Relaxed point defects in LiCd2Al5Te10 (C2)

Each is one defect in a periodic cell, named by the atoms that it adds and removes. Nearby atoms may have rearranged, and its site needn't be the most stable one. Unless it was free, the lattice is the bulk crystal's, which may come from another functional.

Te in place of one Li atom (Al20Cd8Li3Te41, charge +1), loosely relaxed in r2SCAN+rVV10:
72
Lattice="0 11.6741 0 9.7255 0 -9.8208 -9.901 0 -9.9992" pbc="T T T"
Te -1.043 4.175 -17.977
Te -1.298 9.919 -17.539
Al 0.933 8.667 -16.803
Cd -2.045 5.776 -15.863
Te 2.962 10.07 -15.893
Al -2.167 0.032 -15.778
Te 2.722 4.218 -15.757
Te -0.18 1.569 -15.083
Al -4.995 8.761 -14.886
Te -0.017 7.389 -14.719
Te -2.911 10.046 -13.904
Te -3.203 4.193 -13.834
Al 1.862 5.805 -13.841
Cd 1.798 11.628 -13.837
Te -6.034 1.564 -13.039
Al -1.092 2.846 -12.998
Te 3.744 7.425 -12.989
Te 3.751 1.684 -12.75
Te -5.93 7.426 -12.831
Te 0.847 4.262 -12.014
Al -3.994 5.912 -11.986
Al 5.627 0.107 -11.919
Cd 5.746 5.812 -11.853
Cd -4.024 11.641 -11.85
Te 0.748 10.031 -11.768
Te 7.617 1.435 -10.954
Al -6.927 2.962 -11.011
Te -2.047 7.314 -11.007
Te -1.944 1.61 -10.823
Al 2.783 8.607 -10.84
Te 7.849 7.43 -10.735
Li -1.485 4.706 -10.382
Li 7.72 10.375 -10.179
Te -4.841 4.263 -10.092
Al -9.88 5.813 -9.985
Te 4.833 10.091 -10.034
Al -0.071 11.666 -9.894
Te -5.086 10.035 -9.811
Te 4.724 4.27 -9.722
Te -9.073 11.191 -9.614
Li 1.574 4.539 -9.408
Te -7.968 7.379 -9.117
Al -2.972 8.669 -8.978
Te 1.816 1.581 -8.936
Al 6.785 2.822 -8.918
Te 1.904 7.253 -8.805
Te -7.607 1.789 -8.695
Cd -5.892 5.82 -7.975
Te -0.907 10.031 -8.033
Al -5.781 0.02 -7.9
Cd 3.908 11.639 -7.878
Te -0.982 4.24 -7.771
Al 3.916 5.935 -7.831
Te -3.904 1.633 -7.06
Te 5.852 7.471 -6.973
Al 0.963 2.844 -6.774
Te -3.881 7.425 -6.834
Te 5.887 1.606 -6.745
Te 3.08 4.22 -5.975
Al -2.004 5.809 -5.963
Te 2.804 10.014 -5.866
Cd -1.934 11.619 -5.941
Te -0.1 7.423 -5.131
Al -4.912 2.923 -4.996
Te 0.046 1.554 -4.696
Te -2.822 4.21 -4.04
Cd 1.923 5.813 -3.954
Al 1.998 11.655 -3.987
Te -3.133 10.066 -3.896
Al -1.039 8.705 -3.066
Te 1.24 9.817 -2.263
Te 0.827 4.192 -1.888

Te in place of one Li atom (Al20Cd8Li3Te41, charge +3), relaxed in r2SCAN+rVV10:
72
Lattice="0 11.6741 0 9.7255 0 -9.8208 -9.901 0 -9.9992" pbc="T T T"
Te -1.032 4.184 -17.966
Te -1.114 10.045 -17.676
Al 0.851 8.541 -16.66
Te 2.908 10.092 -15.969
Cd -2.121 5.78 -15.894
Al -2.116 0.081 -15.826
Te 2.683 4.198 -15.811
Te -0.155 1.605 -15.068
Al -5.014 8.789 -14.921
Te -0.118 7.355 -14.606
Te -2.885 10.043 -13.995
Al 1.837 5.773 -13.858
Te -3.231 4.2 -13.845
Cd 1.83 11.656 -13.818
Te -6.03 1.635 -13.086
Al -1.108 2.874 -12.999
Te 3.692 7.444 -13.041
Te 3.808 1.706 -12.754
Te -5.945 7.475 -12.839
Cd -3.969 0.048 -12.003
Te 0.862 4.24 -12.009
Al -4.041 5.912 -12.001
Al 5.688 0.133 -11.896
Cd 5.653 5.802 -11.881
Te 0.689 10.049 -11.814
Al -6.996 2.965 -11.049
Te -2.087 7.317 -11.025
Al 2.711 8.61 -10.883
Te 7.773 1.236 -10.797
Te -1.967 1.646 -10.819
Te 7.767 7.415 -10.732
Li -1.462 4.727 -10.386
Te -4.903 4.246 -10.117
Te 4.72 10.136 -10.069
Li 7.474 10.169 -10.052
Al -0.087 0.016 -9.926
Al 9.658 5.788 -9.858
Te -5.021 10.168 -9.852
Te 4.749 4.235 -9.737
Te -8.331 10.509 -9.526
Li 1.547 4.57 -9.396
Te -8.033 7.304 -9.019
Al -2.965 8.613 -8.964
Te -7.819 1.603 -8.855
Te 1.78 1.612 -8.941
Al 6.818 2.789 -8.917
Te 1.908 7.269 -8.809
Te -0.946 10.053 -8.065
Cd 3.862 0.004 -7.88
Al -5.749 0.137 -7.903
Cd -5.782 5.773 -7.945
Al 3.948 5.954 -7.881
Te -1.004 4.299 -7.752
Te -3.89 1.725 -7.084
Te 5.866 7.545 -7.025
Al 0.952 2.888 -6.779
Te -3.904 7.475 -6.791
Te 5.884 1.598 -6.749
Te 3.093 4.255 -6.004
Cd -1.938 11.646 -5.961
Al -2.011 5.847 -5.925
Te 2.752 10.042 -5.844
Te -0.101 7.485 -5.115
Al -4.92 2.974 -5.003
Te 0.012 1.605 -4.7
Al 2.007 0.093 -4.023
Te -2.826 4.228 -4.022
Cd 1.933 5.838 -3.985
Te -3.18 10.105 -3.926
Al -1.176 8.672 -3.065
Te 1.13 9.902 -2.293
Te 0.78 4.218 -1.943

Te in place of one Li atom (Al20Cd8Li3Te41, charge -1), loosely relaxed in r2SCAN+rVV10:
72
Lattice="0 11.6741 0 9.7255 0 -9.8208 -9.901 0 -9.9992" pbc="T T T"
Te -1.136 4.205 -17.989
Te -1.336 9.957 -17.706
Al 0.802 8.747 -16.869
Te 2.898 10.069 -15.979
Cd -2.088 5.805 -15.873
Al -2.144 11.592 -15.884
Te 2.866 4.393 -15.613
Te -0.237 1.536 -15.056
Te -0.062 7.426 -14.754
Te -3.232 4.201 -13.857
Te -2.968 10.017 -13.949
Cd 1.797 11.608 -13.888
Al 1.786 5.88 -13.754
Te -6.035 1.584 -13.15
Al -1.152 2.819 -13
Te 3.707 7.444 -12.927
Te -5.977 7.44 -12.843
Te 3.782 1.601 -12.742
Te 0.787 4.238 -12.005
Al -4.051 5.901 -11.995
Al 5.675 0.002 -11.888
Cd -4.127 11.593 -11.926
Cd 5.743 5.789 -11.849
Te 0.742 10.032 -11.777
Te 7.589 1.497 -10.994
Te -2.053 7.239 -10.996
Al -7.081 2.626 -10.877
Te -2.006 1.552 -10.845
Al 2.794 8.67 -10.791
Te 7.814 7.397 -10.743
Li -1.74 4.546 -10.376
Te -4.93 4.208 -10.184
Li 8.893 10.981 -10.154
Te -8.248 0.281 -10.041
Te 4.907 10.021 -9.99
Al -0.096 11.658 -9.907
Te -5.011 10.06 -9.756
Te 4.66 4.23 -9.745
Li 1.365 4.592 -9.384
Te -8.02 7.403 -9.134
Te 1.797 1.571 -8.964
Al -2.923 8.667 -8.986
Al 6.73 2.806 -8.914
Te 1.867 7.247 -8.812
Te -7.615 2.274 -8.155
Cd -5.9 5.826 -8.087
Al -6.035 0.138 -7.983
Te -0.857 10.017 -8.022
Cd 3.913 11.621 -7.915
Te -1.029 4.174 -7.788
Al 3.853 5.883 -7.84
Te -3.964 1.562 -7.048
Te 5.785 7.42 -7.015
Te -3.885 7.396 -6.875
Al 0.927 2.791 -6.785
Te 5.885 1.568 -6.745
Te 3.024 4.187 -5.979
Al -2.037 5.762 -5.985
Cd -1.971 11.596 -5.958
Te 2.779 9.99 -5.927
Te -0.132 7.339 -5.136
Al -4.869 2.871 -4.964
Al 4.861 8.727 -4.934
Te 0.048 1.481 -4.717
Te -2.791 4.181 -4.027
Al 2.006 11.568 -3.983
Cd 1.894 5.755 -3.898
Te -3.188 10.016 -3.945
Al -1.112 8.646 -3.099
Te 1.056 9.818 -2.267
Te 0.834 4.122 -1.844
Al -0.007 5.799 -0.022

Te in place of one Li atom (Al20Cd8Li3Te41, charge -3), loosely relaxed in r2SCAN+rVV10:
72
Lattice="0 11.6741 0 9.7255 0 -9.8208 -9.901 0 -9.9992" pbc="T T T"
Te -1.021 4.16 -18.058
Te 1.151 11.397 -17.994
Te -1.763 9.646 -17.722
Al 0.951 9.005 -16.959
Cd -1.938 5.897 -16.046
Al -2.12 11.509 -16.002
Te 3.332 9.69 -15.637
Te 2.703 4.297 -15.469
Te -0.171 1.408 -15.062
Te 0.006 7.546 -14.859
Al 4.762 2.893 -14.706
Te -3.13 4.269 -14.065
Te -3.039 10.075 -13.997
Cd 1.967 11.476 -13.984
Al 1.744 5.937 -13.721
Te -6.057 1.512 -13.169
Al -1.156 2.784 -13.066
Te -5.958 7.523 -12.948
Te 3.709 7.362 -12.768
Te 3.81 1.551 -12.652
Al -3.844 6.119 -12.302
Te 0.661 4.311 -11.978
Cd -4.137 11.565 -11.86
Cd 5.785 5.739 -11.795
Te 0.811 10.07 -11.764
Al 5.737 11.643 -11.824
Al -6.783 3.15 -11.24
Te -1.964 7.49 -11.143
Te 7.685 1.454 -10.935
Te -2.037 1.569 -10.865
Te 7.847 7.359 -10.762
Al 2.779 8.668 -10.707
Te -4.612 4.479 -10.494
Li -1.668 4.83 -10.413
Te 4.905 10.006 -9.921
Li 9.156 11.095 -9.862
Al -0.169 11.638 -9.93
Te -5.13 10.04 -9.753
Te 4.66 4.168 -9.736
Li 1.349 4.503 -9.382
Te -7.98 7.363 -9.142
Te 1.734 1.544 -8.961
Al -3.047 8.616 -9.047
Te -7.311 2.626 -8.857
Al 6.784 2.821 -8.909
Te 1.796 7.195 -8.782
Cd -6.25 5.318 -8.246
Te -1.019 10.033 -8.044
Cd 3.928 0.015 -7.901
Te -1.084 4.156 -7.797
Al 3.771 5.793 -7.836
Al -6.045 11.55 -7.724
Te -4.011 7.124 -7.089
Te -4.119 1.594 -7.015
Te 5.675 7.325 -7.033
Al 0.85 2.755 -6.791
Te 5.938 1.598 -6.749
Te 2.965 4.108 -5.984
Al -2.079 5.788 -6.006
Te 2.705 10.068 -5.938
Cd -2.138 11.604 -5.944
Te -0.212 7.46 -5.197
Al 4.823 8.804 -5.029
Te -0.049 1.458 -4.735
Cd 1.887 5.933 -4.097
Te -2.829 4.187 -4.048
Te -3.134 9.962 -3.861
Al 1.899 11.57 -3.922
Al -0.981 8.719 -3.018
Te 0.881 4.281 -2.074
Te 1.042 10.008 -2.043
Al 0.067 5.799 -0.084

Te in place of one Li atom (Al20Cd8Li3Te41, charge +2, atomic moments summing to 0.6 μB), relaxed in r2SCAN+rVV10:
72
Lattice="0 11.6741 0 9.7255 0 -9.8208 -9.901 0 -9.9992" pbc="T T T"
Te -1.025 4.194 -17.955
Te -1.252 9.973 -17.541
Al 0.916 8.606 -16.718
Cd -2.071 5.776 -15.852
Te 2.938 10.084 -15.895
Te 2.712 4.206 -15.776
Al -2.159 0.071 -15.749
Te -0.155 1.579 -15.058
Al -5.007 8.781 -14.901
Te -0.061 7.38 -14.649
Te -2.911 10.043 -13.917
Te -3.217 4.2 -13.82
Al 1.852 5.786 -13.842
Cd 1.839 11.65 -13.793
Te -6.03 1.578 -13.049
Al -1.098 2.858 -12.99
Te 3.73 7.425 -13.012
Te -5.952 7.443 -12.846
Te 3.824 1.696 -12.731
Te 0.868 4.239 -12.008
Al -4.018 5.926 -11.976
Al 5.697 0.098 -11.906
Cd 5.715 5.805 -11.867
Cd -4.012 11.656 -11.861
Te 0.739 10.036 -11.772
Al -6.958 2.981 -11.046
Te -2.063 7.314 -10.999
Te 7.739 1.326 -10.851
Al 2.769 8.602 -10.856
Te -1.953 1.622 -10.817
Te 7.837 7.422 -10.756
Li -1.471 4.708 -10.392
Te -4.88 4.267 -10.092
Li 7.629 10.234 -10.099
Al -9.895 5.815 -9.992
Te 4.806 10.103 -10.045
Al -0.076 0.003 -9.899
Te -5.081 10.046 -9.824
Te 4.762 4.244 -9.727
Te -8.882 10.981 -9.582
Li 1.583 4.536 -9.405
Te -7.997 7.389 -9.081
Al -2.973 8.664 -8.965
Te 1.812 1.592 -8.941
Al 6.828 2.807 -8.893
Te 1.922 7.246 -8.807
Te -7.702 1.745 -8.748
Cd -5.876 5.83 -7.963
Te -0.909 10.036 -8.04
Al -5.792 0.025 -7.911
Al 3.947 5.933 -7.853
Cd 3.909 11.663 -7.886
Te -0.993 4.255 -7.771
Te -3.926 1.656 -7.093
Te 5.87 7.496 -6.982
Al 0.961 2.861 -6.784
Te -3.891 7.443 -6.81
Te 5.887 1.616 -6.728
Te 3.092 4.228 -5.991
Al -2.008 5.815 -5.955
Cd -1.942 11.639 -5.972
Te 2.787 10.028 -5.88
Te -0.088 7.435 -5.157
Al -4.906 2.933 -5.007
Te 0.027 1.58 -4.708
Al 2.002 0.035 -4.03
Te -2.82 4.21 -4.036
Cd 1.921 5.812 -3.983
Te -3.137 10.078 -3.923
Al -1.076 8.683 -3.099
Te 1.205 9.854 -2.314
Te 0.8 4.211 -1.911

Te in place of one Li atom (Al20Cd8Li3Te41, charge -2, atomic moments summing to 0.5 μB), loosely relaxed in r2SCAN+rVV10:
72
Lattice="0 11.6741 0 9.7255 0 -9.8208 -9.901 0 -9.9992" pbc="T T T"
Te 0.928 11.468 -18.116
Te -1.007 4.142 -18.02
Te -1.712 9.625 -17.666
Al 0.912 8.977 -16.923
Cd -1.98 5.821 -15.962
Al -2.15 11.516 -15.948
Te 2.715 4.269 -15.653
Te 3.211 9.816 -15.7
Te -0.213 1.442 -15.065
Al 4.778 2.873 -14.799
Te -0.001 7.479 -14.842
Te -3.192 4.258 -13.93
Te -3.013 10.05 -13.946
Cd 1.901 11.544 -13.937
Al 1.79 5.878 -13.815
Te -6.027 1.514 -13.211
Al -1.161 2.785 -13.04
Te 3.72 7.356 -12.851
Te -5.987 7.516 -12.893
Te 3.804 1.599 -12.703
Al -3.935 6.087 -12.143
Te 0.733 4.27 -12.039
Cd -4.135 11.58 -11.853
Al 5.719 11.672 -11.868
Cd 5.784 5.744 -11.825
Te 0.773 10.058 -11.782
Al -6.818 3.058 -11.252
Te -1.995 7.42 -11.058
Te 7.671 1.467 -10.967
Te -2.032 1.578 -10.846
Te 7.852 7.359 -10.769
Al 2.778 8.653 -10.774
Li -1.661 4.723 -10.448
Te -4.756 4.446 -10.304
Al -9.85 5.796 -10.043
Te 4.891 10.018 -9.974
Li 9 11 -9.985
Al -0.136 11.658 -9.929
Te -5.158 10.033 -9.774
Te 4.693 4.185 -9.736
Li 1.381 4.531 -9.427
Te -8.002 7.401 -9.134
Te 1.765 1.561 -8.974
Al -3.021 8.695 -9.022
Te -7.268 2.301 -8.889
Al 6.802 2.809 -8.913
Te 1.828 7.209 -8.812
Cd -6.002 5.732 -8.065
Te -0.963 10.054 -8.04
Al 3.8 5.819 -7.852
Cd 3.921 11.658 -7.914
Te -1.071 4.172 -7.819
Al -6.123 11.619 -7.843
Te -4.068 1.526 -7.043
Te 5.712 7.33 -6.994
Te -3.9 7.325 -6.936
Te 5.926 1.584 -6.758
Al 0.871 2.775 -6.807
Te 2.985 4.132 -5.997
Al -2.019 5.782 -5.999
Te 2.735 10.042 -5.926
Cd -2.073 11.604 -5.925
Te -0.154 7.439 -5.186
Al 4.838 8.779 -4.976
Te -0.015 1.488 -4.736
Te -2.843 4.183 -4.08
Cd 1.904 5.884 -4.05
Te -3.134 9.97 -3.878
Al 1.911 11.571 -3.942
Al -0.978 8.711 -3.038
Te 1.033 10.021 -2.067
Te 0.863 4.245 -2.015

Te in place of one Cd atom (Al20Cd7Li4Te41, charge +1, atomic moments summing to 0.6 μB), relaxed in r2SCAN+rVV10:
72
Lattice="0 11.6741 0 9.7255 0 -9.8208 -9.901 0 -9.9992" pbc="T T T"
Te -1.035 4.23 -17.961
Te -1.081 10.046 -17.736
Al 0.889 8.689 -16.72
Al -2.173 11.591 -15.958
Cd -2.09 5.849 -15.891
Te 2.991 10.101 -15.894
Te 2.683 4.187 -15.779
Te -0.313 1.661 -15.262
Te -0.048 7.408 -14.662
Te -2.93 10.037 -13.988
Te -3.269 4.263 -13.861
Al 1.851 5.793 -13.864
Te 1.617 0.314 -13.425
Te -6.084 1.592 -13.103
Al -1.158 2.884 -13.086
Te 3.739 7.411 -13.004
Te -6.013 7.52 -12.833
Te 4.043 1.798 -12.629
Te 0.834 4.209 -12.064
Al -4.096 5.964 -11.997
Cd -4.105 11.628 -11.973
Al 5.827 0.033 -11.869
Cd 5.763 5.81 -11.854
Te 0.674 9.901 -11.654
Al -6.976 2.833 -10.952
Te -2.092 7.291 -10.986
Te 7.774 1.438 -10.884
Te -1.977 1.567 -10.938
Te 7.846 7.43 -10.768
Al 2.887 8.589 -10.819
Li -1.638 4.6 -10.449
Li 8.271 10.441 -10.344
Te -4.889 4.255 -10.134
Al -9.881 5.846 -10.008
Te 4.9 10.086 -10.003
Al -0.139 0.008 -9.852
Te -5.089 10.094 -9.817
Te 4.743 4.266 -9.721
Li -8.333 10.46 -9.494
Li 1.409 4.627 -9.431
Te -7.98 7.426 -9.059
Te 1.788 1.596 -9.001
Al -3.017 8.672 -8.979
Te -7.891 1.464 -8.933
Al 6.815 2.828 -8.897
Te 1.913 7.27 -8.812
Al -5.898 0.121 -7.953
Cd -5.897 5.78 -8
Te -0.96 10.039 -8.006
Cd 3.86 11.646 -7.893
Te -1.02 4.251 -7.829
Al 3.915 5.922 -7.829
Te -3.956 1.659 -7.117
Te 5.821 7.512 -7.02
Te 5.873 1.583 -6.764
Al 0.93 2.857 -6.823
Te -3.927 7.429 -6.837
Te 3.058 4.206 -6
Al -2.002 5.832 -6.002
Te 2.746 10.049 -5.866
Cd -1.999 11.662 -5.932
Te -0.08 7.41 -5.182
Al -4.893 2.979 -5.064
Al 4.852 8.777 -4.931
Te 0.017 1.583 -4.749
Te -2.811 4.233 -4.075
Cd 1.923 5.805 -3.955
Te -3.136 10.028 -3.926
Al 1.926 11.65 -3.947
Al -1.003 8.671 -3.11
Te 0.933 10.09 -2.115
Te 0.859 4.215 -1.874

Te in place of one Al atom (Al19Cd8Li4Te41, charge +3), relaxed in r2SCAN+rVV10:
72
Lattice="0 11.6741 0 9.7255 0 -9.8208 -9.901 0 -9.9992" pbc="T T T"
Te -0.92 3.964 -17.737
Te -1.059 10.067 -17.712
Al 0.979 8.78 -16.732
Al -2.148 11.576 -15.883
Te 2.663 4.186 -15.788
Cd -2.113 5.827 -15.842
Te 3.034 10.152 -15.819
Te -0.306 1.65 -15.155
Te -0.016 7.397 -14.767
Cd 1.796 0.091 -13.866
Al 1.819 5.766 -13.871
Te -2.907 9.974 -13.942
Te -3.305 4.259 -13.833
Te -6.01 1.497 -13.1
Al -1.208 2.889 -13.013
Te 3.698 7.396 -13.039
Te -6.037 7.523 -12.808
Te 3.777 1.736 -12.7
Te 0.78 4.234 -12.036
Al -4.103 5.983 -11.979
Al 5.697 0.131 -11.948
Cd 5.66 5.762 -11.897
Cd -4.065 11.527 -11.908
Te 0.734 10.081 -11.813
Al -6.975 2.74 -11.003
Te -2.085 7.285 -10.963
Te 7.674 1.485 -10.924
Te -2.02 1.572 -10.854
Al 2.759 8.603 -10.908
Te 7.507 7.691 -10.646
Li -1.636 4.604 -10.39
Li 8.29 10.638 -10.286
Te -5.005 4.285 -10.164
Te 4.936 9.99 -10.132
Al -0.084 0.02 -9.908
Te 4.809 4.276 -9.669
Te -5.098 10.013 -9.686
Li -8.473 10.64 -9.491
Li 1.476 4.614 -9.437
Te -7.663 7.715 -9.154
Te -7.848 1.499 -8.899
Te 1.848 1.558 -8.943
Al -2.949 8.61 -8.897
Al 6.789 2.743 -8.836
Te 1.906 7.29 -8.835
Te -0.924 10.088 -8.005
Al -5.872 0.147 -7.874
Cd -5.841 5.773 -7.93
Cd 3.904 11.517 -7.91
Te -0.943 4.243 -7.782
Al 3.926 5.977 -7.846
Te -3.941 1.75 -7.125
Te 5.852 7.522 -7.008
Al 1.035 2.887 -6.79
Te -3.88 7.396 -6.763
Te 5.85 1.49 -6.729
Cd -1.997 0.073 -5.975
Te 3.144 4.249 -5.987
Al -1.984 5.779 -5.954
Te 2.727 9.985 -5.868
Al -4.949 2.945 -5
Te -0.146 7.409 -5.043
Al 4.857 8.762 -4.909
Te 0.12 1.642 -4.651
Te -2.833 4.192 -4.041
Cd 1.947 5.815 -3.986
Te -3.194 10.137 -3.998
Al 1.977 11.585 -3.92
Al -1.136 8.782 -3.071
Te 0.725 3.922 -2.142
Te 0.877 10.091 -2.08
Te 0.012 5.852 -0.027

Te in place of one Al atom (Al19Cd8Li4Te41, charge +2, atomic moments summing to 0.6 μB), relaxed in r2SCAN+rVV10:
72
Lattice="0 11.6741 0 9.7255 0 -9.8208 -9.901 0 -9.9992" pbc="T T T"
Te -0.974 3.967 -17.758
Te -1.063 10.061 -17.711
Al 0.972 8.773 -16.716
Al -2.129 11.587 -15.88
Te 2.662 4.195 -15.777
Cd -2.109 5.825 -15.848
Te 3.034 10.149 -15.827
Te -0.265 1.606 -15.111
Te -0.032 7.407 -14.744
Te -2.912 9.984 -13.95
Al 1.817 5.783 -13.862
Cd 1.809 0.063 -13.838
Te -3.285 4.243 -13.831
Te -6.029 1.512 -13.102
Al -1.184 2.87 -13.008
Te 3.697 7.41 -13.03
Te -6.027 7.515 -12.806
Te 3.781 1.737 -12.701
Te 0.78 4.252 -12.029
Al -4.094 5.968 -11.979
Al 5.692 0.132 -11.933
Cd 5.662 5.769 -11.899
Cd -4.05 11.563 -11.918
Te 0.734 10.069 -11.805
Al -6.955 2.745 -10.979
Te -2.089 7.283 -10.971
Te 7.677 1.482 -10.922
Al 2.774 8.633 -10.889
Te -2.008 1.584 -10.842
Te 7.518 7.671 -10.712
Li -1.638 4.615 -10.384
Li 8.29 10.619 -10.295
Te -4.974 4.276 -10.148
Te 4.898 10.051 -10.095
Al -0.086 0.012 -9.91
Te 4.778 4.269 -9.686
Te -5.07 10.058 -9.725
Li -8.475 10.616 -9.492
Li 1.464 4.621 -9.431
Te -7.677 7.688 -9.096
Te 1.836 1.577 -8.967
Te -7.853 1.488 -8.896
Al 6.765 2.747 -8.851
Al -2.956 8.635 -8.922
Te 1.91 7.288 -8.836
Te -0.912 10.07 -8.015
Al -5.865 0.14 -7.889
Cd -5.835 5.775 -7.924
Cd 3.88 11.557 -7.898
Te -0.956 4.246 -7.784
Al 3.919 5.966 -7.847
Te -3.951 1.741 -7.117
Te 5.848 7.514 -7.01
Al 1.012 2.867 -6.805
Te -3.872 7.412 -6.777
Te 5.862 1.505 -6.721
Cd -1.991 0.053 -5.99
Te 3.12 4.237 -5.993
Al -1.986 5.788 -5.956
Te 2.733 9.986 -5.865
Te -0.13 7.406 -5.069
Al -4.949 2.946 -4.998
Al 4.86 8.76 -4.909
Te 0.092 1.595 -4.707
Te -2.835 4.198 -4.044
Cd 1.943 5.813 -3.976
Te -3.197 10.135 -3.987
Al 1.961 11.588 -3.93
Al -1.128 8.772 -3.095
Te 0.779 3.939 -2.097
Te 0.883 10.08 -2.089
Te 0.007 5.842 -0.02

Li in place of one Te atom (Al20Cd8Li5Te39, charge +1), relaxed in r2SCAN+rVV10:
72
Lattice="0 11.6741 0 9.7255 0 -9.8208 -9.901 0 -9.9992" pbc="T T T"
Al -0.177 5.91 -19.735
Te -0.939 4.226 -17.883
Al 0.363 9.188 -16.532
Al -1.606 11.128 -15.984
Te 2.837 10.048 -15.889
Te 2.643 4.27 -15.792
Cd -1.95 5.722 -15.714
Te -0.108 1.466 -15.077
Al 4.746 3.009 -14.821
Al -5.026 8.818 -14.799
Te -0.129 7.49 -14.533
Al 1.813 5.863 -13.872
Te -2.894 10.013 -13.904
Cd 1.92 0.002 -13.777
Te -3.245 4.132 -13.785
Te -6.101 1.626 -13.038
Al -1.091 2.766 -13.035
Te 3.75 7.415 -12.967
Te -5.989 7.48 -12.753
Te 3.818 1.756 -12.693
Te 0.825 4.251 -12.068
Cd -4.04 0.043 -11.972
Al 5.749 0.224 -11.887
Al -4.079 5.886 -11.938
Cd 5.694 5.749 -11.805
Te 0.775 10.064 -11.738
Li 8.479 10.878 -11.065
Te 7.716 1.684 -11.014
Al -7.049 2.804 -10.857
Te -2.071 7.214 -10.94
Te -1.936 1.59 -10.827
Te 7.822 7.449 -10.772
Al 2.809 8.644 -10.847
Li -1.656 4.523 -10.434
Te 4.818 10.219 -10.052
Te -5.025 4.313 -10.007
Al -0.041 0.013 -9.855
Li -7.695 10.151 -9.84
Te -4.936 10.171 -9.758
Te 4.83 4.197 -9.613
Li 1.299 4.741 -9.441
Te -7.996 1.231 -8.979
Te 1.841 1.647 -8.95
Al -2.935 8.641 -8.949
Al 6.939 2.794 -8.794
Te 1.986 7.313 -8.769
Te -8.314 7.661 -8.759
Li 6.874 9.057 -8.648
Te -0.889 10.051 -7.997
Al -5.945 0.092 -7.856
Cd -6.042 6.007 -7.948
Cd 3.929 0.074 -7.819
Te -1.02 4.243 -7.802
Al 3.935 5.891 -7.823
Te -4.035 1.68 -7.061
Te 6.312 1.171 -6.822
Al 0.962 2.894 -6.795
Te 5.857 7.375 -6.791
Te -3.92 7.491 -6.798
Cd -1.996 0.024 -5.986
Te 3.118 4.193 -5.96
Al -2.051 5.826 -6.005
Te 2.812 10.058 -5.872
Te -0.089 7.362 -5.178
Te 0.03 1.603 -4.738
Te -2.858 4.255 -4.07
Al 1.965 0.008 -3.994
Cd 1.951 5.795 -3.922
Te -3.078 10.133 -3.857
Al -0.989 8.655 -3.142
Te 1.043 10.002 -2.222
Te 0.848 4.29 -1.789

Li in place of one Te atom (Al20Cd8Li5Te39, charge +3), relaxed in r2SCAN+rVV10:
72
Lattice="0 11.6741 0 9.7255 0 -9.8208 -9.901 0 -9.9992" pbc="T T T"
Al -0.105 5.78 -19.728
Te -0.931 4.213 -17.831
Te -1.091 10.118 -17.741
Al 0.808 8.659 -16.753
Te 2.862 10.196 -15.952
Al -2.069 11.633 -15.858
Te 2.674 4.256 -15.767
Cd -2.075 5.849 -15.815
Te -0.206 1.623 -15.067
Al -4.982 8.788 -14.911
Al 4.783 3.039 -14.803
Te -0.048 7.466 -14.63
Te -2.89 10.043 -13.944
Te -3.265 4.256 -13.819
Al 1.807 5.812 -13.848
Cd 1.702 11.67 -13.83
Te -6.045 1.579 -13.095
Al -1.149 2.892 -13.001
Te 3.635 1.801 -12.78
Te 3.757 7.311 -12.803
Te -5.99 7.574 -12.801
Te 0.764 4.333 -11.993
Al -4.077 5.988 -11.979
Cd -4.034 11.653 -11.948
Cd 5.844 5.682 -11.782
Te 0.763 10.026 -11.782
Al 5.338 0.642 -11.315
Al -6.962 2.832 -10.962
Te -2.053 7.299 -11.005
Te 7.667 1.536 -10.857
Te -1.958 1.6 -10.834
Al 2.794 8.707 -10.766
Te 7.886 7.385 -10.715
Li -1.704 4.618 -10.375
Li 8.032 10.473 -10.318
Te -4.89 4.271 -10.135
Te 4.942 10.123 -10.022
Al -0.027 0.035 -9.947
Te -5.067 10.102 -9.815
Te 4.794 4.26 -9.627
Li -8.408 10.486 -9.474
Li 1.464 4.642 -9.415
Te -7.967 7.453 -9.073
Al -2.951 8.735 -9.053
Te -7.912 1.485 -8.951
Te 1.877 1.599 -8.966
Te 1.933 7.295 -8.773
Al 6.882 2.9 -8.743
Te -0.862 10.055 -8.069
Al -5.909 0.148 -8.017
Cd -5.92 5.784 -8.014
Te -0.941 4.176 -7.786
Al 3.955 5.983 -7.794
Cd 3.936 11.672 -7.78
Te -4.081 1.76 -7.103
Te 5.89 7.54 -7.015
Te -3.769 7.329 -6.937
Al 1.079 2.882 -6.781
Te 5.945 1.589 -6.67
Cd -1.712 0.502 -6.53
Te 3.181 4.228 -5.962
Al -1.925 5.717 -5.948
Te 2.771 9.995 -5.863
Te -0.015 7.391 -5.23
Li -4.904 8.78 -4.968
Te 0.096 1.597 -4.723
Te -2.777 4.161 -4.027
Al 2.012 11.621 -3.976
Cd 2.048 5.776 -3.926
Al -0.337 8.138 -2.841
Te 0.749 10.281 -2.088
Te 0.857 4.221 -1.866
